Relaxed structures from a DFT study of an adatom of Au on free-standing monolayer 1T-SnS2

They can include metastable forms and reference structures, such as a clean host or a free molecule. Learned potentials proposed many of the starting structures, and made any amorphous part.

A slab (AuS72Sn36, net moment 1 μB), relaxed in rev-vdW-DF2:
109
Lattice="22.0974 0 0 -11.0487 19.1369 0 0 0 19" pbc="T T F"
S 12.867 1.073 7.739
S 16.555 1.087 7.726
S 20.15 1.201 7.701
S 3.676 10.616 7.746
S 7.363 10.608 7.738
S 1.83 13.816 7.729
S 5.508 13.805 7.703
S 9.218 13.795 7.725
S 11.114 16.851 7.699
S -0.018 17.014 7.746
S 3.66 17.006 7.704
S 7.349 17.002 7.683
S 9.192 1.072 7.788
S 7.342 4.239 7.821
S 11.035 4.25 7.769
S 14.729 4.261 7.759
S 18.431 4.255 7.813
S -1.82 7.437 7.808
S 1.829 7.428 7.816
S 5.524 7.426 7.788
S 9.197 7.433 7.769
S 12.893 7.444 7.766
S 16.571 7.446 7.775
S -3.682 10.633 7.774
S -0.004 10.621 7.768
S 11.054 10.626 7.758
S 14.734 10.629 7.775
S -5.519 13.844 7.808
S -1.854 13.825 7.768
S 12.9 13.836 7.812
S -3.702 17.008 7.816
S 5.475 1.052 7.913
S 0.02 4.234 7.937
S 3.648 4.217 7.913
S -7.373 17.039 7.936
S 1.936 1.119 7.952
Sn 10.902 19.053 8.817
Sn 11.05 0 9.24
Sn 12.883 3.193 9.242
Sn 5.524 9.571 9.24
Sn 9.206 9.562 9.241
Sn 7.348 12.738 9.207
Sn -0.001 12.758 9.236
Sn 3.674 12.753 9.207
Sn 1.832 15.943 9.208
Sn 5.495 15.932 9.172
Sn 9.152 15.893 9.193
Sn 3.656 19.133 9.207
Sn 7.291 19.117 9.193
Sn 7.394 0 9.316
Sn 9.211 3.194 9.282
Sn 16.553 3.201 9.253
Sn -3.694 6.406 9.282
Sn 0.004 6.412 9.346
Sn 3.697 6.404 9.316
Sn 7.371 6.381 9.281
Sn 11.048 6.379 9.254
Sn 14.726 6.383 9.256
Sn -5.523 9.57 9.26
Sn -1.842 9.577 9.265
Sn 1.844 9.576 9.259
Sn 12.89 9.563 9.256
Sn -7.349 12.736 9.282
Sn 11.048 12.736 9.252
Sn -3.677 12.755 9.265
Sn -5.495 15.936 9.346
Sn -1.835 15.947 9.259
Sn 5.54 3.199 9.371
Sn 20.217 3.247 9.377
Sn 12.919 15.886 9.375
Sn 1.853 3.253 9.5
Sn -7.306 19.117 9.5
S 9.125 18.026 10.606
S 11.066 2.121 10.738
S 14.726 2.12 10.717
S 18.38 2.078 10.739
S 12.893 5.312 10.735
S 16.552 5.311 10.749
S 7.369 8.524 10.737
S 11.046 8.511 10.735
S 14.729 8.505 10.742
S -1.835 11.699 10.743
S 1.851 11.71 10.721
S 5.515 11.703 10.705
S 9.198 11.695 10.716
S 12.875 11.68 10.749
S 0.018 14.886 10.721
S 3.68 14.883 10.682
S 7.332 14.876 10.68
S 10.989 14.88 10.738
S 5.5 18.05 10.68
S 1.844 18.063 10.705
S 7.41 2.138 10.81
S 9.219 5.324 10.757
S -1.883 5.389 10.822
S 5.556 5.35 10.81
S -3.692 8.53 10.757
S -0.001 8.551 10.779
S 3.703 8.555 10.757
S -5.509 11.676 10.757
S -7.325 14.814 10.821
S -3.645 14.862 10.779
S -1.789 18.068 10.757
S 3.72 2.149 10.928
S 1.879 5.439 10.869
S -5.4 18.047 10.869
S -0.052 2.592 11.156
S -8.834 17.799 11.155
Au 0.736 0.428 11.317

A slab (AuS72Sn36, charge -1), relaxed in rev-vdW-DF2:
109
Lattice="22.0974 0 0 -11.0487 19.1369 0 0 0 19" pbc="T T F"
S 12.87 1.074 7.741
S 16.566 1.081 7.75
S 20.089 1.212 7.694
S 3.678 10.618 7.737
S 7.364 10.609 7.741
S 1.832 13.816 7.725
S 5.498 13.809 7.709
S 9.218 13.806 7.749
S 11.093 16.79 7.692
S -0.014 17.013 7.738
S 3.659 16.994 7.709
S 7.339 16.995 7.701
S 9.212 1.076 7.771
S 7.355 4.247 7.802
S 11.045 4.248 7.765
S 18.428 4.249 7.816
S 14.735 4.258 7.766
S -1.817 7.441 7.795
S 1.824 7.436 7.793
S 5.538 7.44 7.771
S 9.201 7.441 7.765
S 12.902 7.449 7.767
S 16.567 7.449 7.775
S -3.684 10.631 7.766
S -0.006 10.618 7.755
S 11.055 10.631 7.765
S 14.735 10.623 7.774
S -5.514 13.843 7.794
S -1.856 13.823 7.755
S 12.894 13.834 7.815
S -3.697 16.999 7.792
S 5.495 1.056 7.877
S 2.02 1.167 7.878
S 0.016 4.235 7.91
S 3.661 4.231 7.877
S -7.374 17.034 7.909
Sn 10.931 19.068 8.796
Sn 11.052 0 9.233
Sn 12.89 3.191 9.245
Sn 1.844 9.571 9.243
Sn 5.526 9.571 9.232
Sn 9.208 9.568 9.245
Sn 7.349 12.743 9.218
Sn -0.003 12.757 9.225
Sn 3.675 12.753 9.205
Sn -1.838 15.949 9.243
Sn 1.833 15.944 9.205
Sn 5.499 15.933 9.187
Sn 9.151 15.912 9.228
Sn 3.662 19.13 9.219
Sn 7.308 19.106 9.228
Sn 7.393 0.005 9.29
Sn 5.544 3.201 9.341
Sn 9.216 3.194 9.269
Sn 16.561 3.191 9.268
Sn -3.689 6.396 9.279
Sn 0.007 6.401 9.324
Sn 3.701 6.401 9.289
Sn 7.374 6.384 9.268
Sn 11.053 6.381 9.252
Sn 14.731 6.38 9.259
Sn -5.524 9.569 9.257
Sn -1.841 9.572 9.253
Sn 12.891 9.567 9.259
Sn -7.355 12.745 9.278
Sn 11.044 12.746 9.266
Sn -3.68 12.757 9.253
Sn -5.503 15.943 9.323
Sn 1.863 3.24 9.45
Sn 20.222 3.224 9.366
Sn 12.902 15.902 9.364
Sn -7.312 19.132 9.448
S 11.064 2.122 10.733
S 14.719 2.13 10.731
S 9.218 5.322 10.747
S 12.897 5.312 10.737
S -3.689 8.532 10.749
S 7.369 8.521 10.732
S 11.049 8.513 10.736
S 14.731 8.505 10.743
S 3.704 8.55 10.74
S -5.505 11.677 10.749
S -1.839 11.696 10.73
S 1.85 11.703 10.711
S 5.504 11.69 10.706
S 9.204 11.682 10.73
S 0.011 14.888 10.711
S 3.67 14.877 10.686
S 7.322 14.864 10.698
S 5.486 18.046 10.698
S 9.058 17.986 10.67
S -1.793 18.069 10.74
S 1.827 18.059 10.706
S 7.416 2.149 10.79
S 18.38 2.088 10.758
S 5.568 5.348 10.79
S 16.547 5.312 10.756
S -1.867 5.383 10.809
S 1.881 5.428 10.836
S 0.002 8.546 10.761
S 12.873 11.675 10.755
S -7.322 14.83 10.807
S -3.648 14.866 10.76
S 10.999 14.873 10.757
S -5.409 18.052 10.835
S 3.736 2.157 10.894
S -0.029 2.605 11.136
S -8.81 17.811 11.134
Au 0.757 0.439 11.308
